Relaxed surfaces of InMg11Se8S4 (P1)

Miller indices refer to the conventional cell with roughly a = 11.0 Å, b = 10.8 Å, c = 14.3 Å, alpha = 122.8°, beta = 123.0°, gamma = 68.7°. A slab's termination, or an adsorbate's site, needn't be the most stable one. Unless it was free, the lattice is the bulk crystal's, which may come from another functional.

A (001) slab (2 In, 22 Mg, 8 S and 16 Se atoms), relaxed in r2SCAN with the first 20 atoms held:
48
Lattice="10.9106 0 0 4.0231 10.322 0 0 0 24.2687" pbc="T T F"
Mg 7.086 3.835 10.004
Mg 4.913 7.237 10.044
Se 7.048 1.256 10.277
Se 13.43 8.13 10.295
S 5.068 4.943 10.708
Mg 2.434 0.501 11.297
Mg 11.123 3.975 11.262
Mg 8.829 7.363 11.269
S 8.798 4.875 11.603
Se 10.983 1.438 11.677
Se 6.507 8.312 11.751
Mg 6.289 0.592 12.625
Mg 4.059 4.184 12.715
Mg 12.664 7.67 12.716
S 10.33 8.46 12.869
Se 3.984 1.632 13.05
Se 12.599 5.102 13.052
In 7.976 4.36 13.915
Mg 10.344 0.823 14.085
Mg 5.59 7.827 14.066
Se 7.732 4.146 7.531
Se 5.378 7.674 7.535
S 10.137 0.809 7.629
Mg 7.577 6.596 7.714
Mg 9.999 3.15 7.816
Mg 5.384 10.152 7.889
In 3.94 3.891 8.229
Se 9.498 7.905 8.747
Se 11.929 4.413 8.826
S 3.116 1.058 8.961
Mg 11.765 6.861 9.018
Mg 5.231 0.07 9.096
Mg 9.443 0.359 9.915
Se 7.907 1.755 14.245
S 14.214 8.69 14.253
Se 5.59 5.26 14.439
Mg 9.41 7.949 15.291
Mg 11.758 4.321 15.493
Mg 3.032 1.014 15.565
S 0.816 1.937 15.64
Se 9.425 5.389 15.707
Se 7.103 8.82 15.759
Mg 13.131 7.852 16.278
Mg 6.619 0.999 16.367
Mg 4.425 4.318 16.535
Se 11.055 8.979 16.966
S 4.675 2.07 17.06
Se 2.398 5.55 17.15

A (001) slab (2 In, 22 Mg, 8 S and 16 Se atoms), relaxed in r2SCAN with the first 20 atoms held:
48
Lattice="10.9106 0 0 4.0231 10.322 0 0 0 24.5986" pbc="T T F"
Mg 10.336 3.312 10.226
Mg 5.526 10.197 10.229
S 10.182 0.845 10.527
Se 7.934 4.264 10.489
Se 5.546 7.644 10.457
In 3.974 3.305 11.445
Mg 5.397 0.116 11.519
Mg 11.948 6.908 11.453
Se 12.06 4.367 11.82
Se 9.572 7.852 11.774
S 3.053 0.631 11.882
Mg 9.432 0.348 12.824
Mg 7.086 3.835 12.906
Mg 4.913 7.237 12.947
Se 7.048 1.256 13.18
Se 13.43 8.13 13.197
S 5.068 4.943 13.61
Mg 2.434 0.501 14.2
Mg 11.123 3.975 14.165
Mg 8.829 7.363 14.172
Se 4.454 4.452 7.557
Se 2.245 0.501 7.837
Mg 2.385 3.005 7.826
Se 10.966 3.884 7.797
S 8.679 7.339 7.794
Mg 10.789 6.33 8.03
Mg 8.436 9.667 7.988
Mg 3.931 6.45 8.951
Se 6.272 0.701 9.063
S 12.653 7.529 9.084
Mg 5.965 3.274 9.221
Mg 12.519 9.921 9.44
Mg 7.952 6.797 10.052
S 8.764 4.84 14.428
Se 10.98 1.444 14.469
Se 6.489 8.299 14.6
Mg 6.124 0.496 15.603
Mg 3.868 4.117 15.693
Mg 12.464 7.535 15.697
S 10.252 8.444 15.747
Se 3.908 1.618 15.872
Se 12.468 5.031 15.987
In 7.502 4.026 16.41
Mg 9.881 0.512 16.524
Mg 5.172 7.505 16.584
S 14.104 8.605 17.198
Se 7.804 1.702 17.32
Se 5.57 5.183 17.513

A (1-10) slab (4 In, 44 Mg, 16 S and 32 Se atoms), relaxed in r2SCAN with the first 32 atoms held:
96
Lattice="13.8926 0 0 2.5725 14.1922 0 0 0 25.0157" pbc="T T F"
Mg 13.766 0.064 11.322
Se 10.005 3.153 11.345
Mg 8.649 10.709 11.266
Mg 7.449 3.486 11.432
Se 13.74 4.942 11.376
Se 3.624 6.702 11.351
Mg 14.968 7.234 11.351
Se 7.412 8.414 11.404
Se 11.159 10.306 11.446
Se 15.17 12.008 11.443
Mg 12.637 12.447 11.421
Se 4.963 13.815 11.35
Mg 3.731 1.831 11.529
Mg 11.219 5.398 11.51
Mg 4.836 8.949 11.467
Se 6.235 1.247 11.642
Se 13.219 1.486 13.446
Mg 10.631 1.826 13.448
Se 6.802 4.962 13.439
Se 7.744 11.681 13.374
Mg 5.343 12.326 13.398
S 12.421 13.78 13.397
S 3.012 3.214 13.47
Mg 14.514 3.758 13.517
Mg 4.247 5.35 13.454
S 10.572 6.735 13.477
Mg 11.796 8.891 13.506
S 4.165 10.18 13.496
Mg 15.647 10.635 13.544
Mg 8.138 7.148 13.583
Se 14.328 8.444 13.564
In 9.587 13.86 14.121
In 15.037 7.399 6.646
Se 13.822 4.784 7.116
S 3.791 6.596 7.21
Se 7.553 8.366 7.154
Se 15.119 11.971 7.161
Se 6.204 1.249 7.259
S 9.946 3.099 7.301
S 11.289 10.209 7.314
S 4.953 13.785 7.286
Mg 11.435 4.915 7.598
Mg 5.041 8.49 7.649
Mg 12.686 12.099 7.642
Mg 3.76 1.468 7.704
Mg 7.635 3.219 7.748
Mg 8.986 10.403 7.735
Mg 2.624 13.957 7.743
Mg 10.689 1.798 9.204
Mg 14.377 3.579 9.225
Mg 4.256 5.4 9.184
Mg 5.631 12.479 9.197
Se 10.65 6.702 9.327
In 8.06 7.006 9.29
Mg 11.995 9.007 9.301
Se 4.332 10.257 9.318
Mg 15.632 10.597 9.264
S 8.079 12.019 9.28
S 13.13 1.392 9.36
Se 3.039 3.149 9.433
S 6.786 4.839 9.388
S 14.358 8.541 9.417
Se 11.906 13.795 9.35
Mg 9.34 14.174 9.409
Se 9.894 3.248 15.48
S 13.676 4.998 15.489
Mg 11.226 5.475 15.519
S 7.425 8.483 15.52
Mg 4.971 8.932 15.519
Se 11.202 10.343 15.53
Mg 12.528 12.58 15.519
Se 4.935 13.86 15.507
In 13.678 0.04 15.575
Mg 3.565 2.065 15.62
Se 3.631 6.712 15.551
Mg 8.618 10.671 15.579
S 15.042 12.021 15.571
Mg 7.32 3.725 15.702
Mg 14.976 7.107 15.687
S 5.915 1.794 15.943
Mg 9.441 14.051 17.048
Mg 10.589 1.576 17.206
Mg 14.369 3.452 17.182
Mg 8.193 6.981 17.245
Mg 12.015 8.694 17.249
Mg 1.938 10.387 17.216
Mg 4.426 5.068 17.319
Mg 5.73 12.168 17.256
Se 13.063 1.334 17.728
Se 10.635 6.677 17.689
Se 4.356 10.16 17.691
Se 8.134 11.995 17.712
Se 11.874 13.745 17.701
Se 2.833 3.199 17.805
Se 14.425 8.43 17.809
Se 6.847 5.014 17.878

A (10-1) slab (4 In, 44 Mg, 16 S and 32 Se atoms), relaxed in r2SCAN with the first 52 atoms held:
96
Lattice="10.9106 0 0 3.7863 11.9268 0 0 0 33.0321" pbc="T T F"
Mg 7.925 6.487 11.372
Se 9.406 4.393 11.764
Mg 3.931 7.787 11.847
Se 5.549 5.805 12.099
Mg 10.784 9.029 12.321
Se 12.433 7.09 12.454
Mg 6.993 10.231 12.656
S 8.536 8.311 12.947
Mg 14.13 11.623 12.944
Mg 6.289 1.121 13.336
S 4.673 9.656 13.297
Se 11.705 11.02 13.737
Mg 2.434 2.368 13.802
Se 3.984 0.304 14.108
Mg 9.432 3.684 14.231
Se 10.983 1.634 14.499
Mg 5.397 4.968 14.559
Se 7.048 2.985 14.911
S 3.053 4.425 14.878
Mg 12.414 6.242 14.873
Mg 8.632 7.43 15.238
S 10.182 5.57 15.633
Mg 4.747 8.946 15.655
Se 6.257 6.911 16.058
In 11.763 10.316 16.234
Se 13.287 8.208 16.463
Mg 7.845 11.482 16.57
Se 9.389 9.39 16.796
Mg 11.123 0.964 16.98
Se 5.474 10.795 17.266
Mg 7.086 2.168 17.373
In 3.974 3.718 17.494
S 8.798 0.281 17.659
Mg 10.336 4.824 18.004
S 5.068 1.069 18.09
Se 1.149 2.938 18.306
Mg 6.346 6.246 18.575
Se 7.934 4.192 18.762
Mg 13.285 7.705 19.052
Mg 9.377 8.746 19.329
Se 4.006 5.883 19.498
Se 10.967 6.764 19.6
Mg 5.539 10.04 19.744
S 7.114 8.136 20.005
Mg 12.615 11.484 20.063
S 3.206 9.574 20.401
Mg 4.913 0.725 20.453
Se 10.293 10.653 20.727
Mg 1.037 2.222 20.771
Se 2.519 0.128 21.164
Mg 7.954 3.522 21.246
Se 9.572 1.539 21.498
Se 0.697 0.653 7.519
In 10.602 7.896 7.568
Mg 10.917 3.104 7.819
Se 8.434 2.911 7.854
Mg 7.052 4.928 8.156
S 4.757 4.432 8.288
S 11.776 5.367 8.544
Mg 3.15 6.11 8.52
Se 8.031 7.155 8.852
Mg 13.646 11.012 8.956
Mg 6.281 8.909 9.054
Se 3.817 8.517 9.232
Se 11.222 9.911 9.694
Mg 1.549 0.972 9.887
Mg 9.519 11.691 9.943
Se 7.094 10.997 10.181
Mg 8.583 2.412 10.36
Mg 4.762 3.768 10.637
S 10.186 0.603 10.785
S 6.282 1.829 10.995
Mg 11.753 5.02 11.022
Se 2.409 2.978 11.232
Mg 3.946 4.809 21.845
Se 5.569 2.819 21.861
Mg 11.046 6.044 22.112
Mg 7.221 7.383 22.233
S 1.659 4.086 22.276
S 8.672 5.445 22.622
Mg 3.109 8.88 22.865
Se 4.863 6.87 23.202
Mg 10.411 9.921 23.353
Se 11.821 7.861 23.617
Mg 6.119 11.383 23.729
Se 7.786 9.293 23.903
Mg 9.37 0.699 24.104
Mg 5.345 1.484 24.058
Mg 1.453 2.855 24.386
Se 3.849 10.669 24.439
S 7.093 0.016 24.528
S 3.184 1.358 24.957
Mg 8.82 4.728 24.972
In 6.5 7.425 25.191
Se 10.158 2.732 25.503
Se 7.327 5.737 26.74

A (01-1) slab (4 In, 44 Mg, 16 S and 32 Se atoms), relaxed in r2SCAN with the first 51 atoms held:
96
Lattice="11.0784 0 0 -3.8991 11.8938 0 0 0 32.8681" pbc="T T F"
Se 6.93 1.717 11.594
Mg -2.549 10.162 11.791
Se 2.968 0.29 12.02
Mg 4.628 8.963 12.176
Se 6.208 10.968 12.48
Mg 7.609 6.275 12.825
S 2.547 9.967 12.799
Mg 3.779 4.816 13.195
S -2.203 8.262 13.219
In 0.624 7.816 13.294
Se 5.237 6.869 13.595
Mg -0.171 3.339 13.751
In 6.959 2.193 14.159
Se 1.502 5.134 14.154
Se 8.518 4.279 14.355
Mg 2.836 0.932 14.499
Se 4.548 2.907 14.802
Mg 6.168 11.549 14.967
S 0.556 1.524 15.229
Mg 2.248 10.254 15.17
Mg -1.831 8.897 15.533
S 7.738 0.318 15.63
Se -0.169 10.871 15.881
Mg 5.328 7.557 16.079
Se 6.893 9.57 16.415
Mg 1.429 6.216 16.453
Se 2.955 8.306 16.735
Mg 8.41 5.024 16.854
Se -0.995 6.958 17.051
Mg 4.524 3.77 17.277
Mg 0.667 2.388 17.538
S 6.109 5.657 17.467
S 2.193 4.319 17.876
Mg 7.743 1.022 18.046
Se 9.329 3.05 18.198
Mg -0.15 11.587 18.356
Se 5.329 1.724 18.598
Mg 6.876 10.319 18.881
Se 1.374 0.4 19.024
Mg 2.94 9.119 19.201
Mg -1.028 7.881 19.445
Se 4.549 11.072 19.669
Mg 6.185 6.423 19.819
S 0.586 9.7 19.765
S 7.732 8.339 20.117
Mg 2.207 5.055 20.201
Se 3.777 7.047 20.51
Mg 9.334 3.779 20.657
Se -0.186 5.86 20.877
Mg 5.313 2.412 21.074
Se 6.93 4.434 21.302
Se 9.698 3.649 7.085
Mg 7.88 2.131 7.678
Se 5.581 2.898 7.758
Mg -0.137 1.726 7.992
Mg 4.301 0.818 8.119
S 2.071 1.306 8.377
S 9.068 0.2 8.606
Se 0.647 6.397 8.604
Mg 3.795 10.171 8.915
Se 1.341 10.553 9.02
Mg -1.145 4.793 9.389
Se -2.443 9.401 9.365
Mg 7.037 7.573 9.619
Se 4.51 7.955 9.777
Mg -0.144 8.414 9.831
Mg 5.892 3.755 10.143
Mg 2.336 6.395 10.427
S 7.692 5.431 10.465
Mg 2.167 2.292 10.556
S 3.61 4.283 10.872
Mg 9.305 0.924 10.974
Se -0.264 2.968 11.13
Mg 1.453 11.541 11.433
Mg 1.233 1.183 21.4
Se 2.929 3.093 21.864
S 10.122 1.967 22.148
Mg 0.592 10.322 22.142
In 4.567 11.788 22.318
Mg 7.696 9 22.546
S 5.775 0.609 22.734
Se -1.808 11.084 22.755
Mg 3.864 7.754 23.07
In -0.098 6.673 23.471
Se 5.468 9.741 23.584
Mg 3.395 1.079 23.687
Se 1.529 8.634 23.743
Mg 6.952 5.3 23.865
Se 8.587 7.267 24.148
Mg -0.994 3.215 24.254
S 4.711 5.959 24.368
Mg 3.083 4.264 24.463
S 0.716 4.748 24.784
Mg 6.054 1.956 24.898
Se 7.92 3.428 25.388
Se 3.762 2.183 25.82
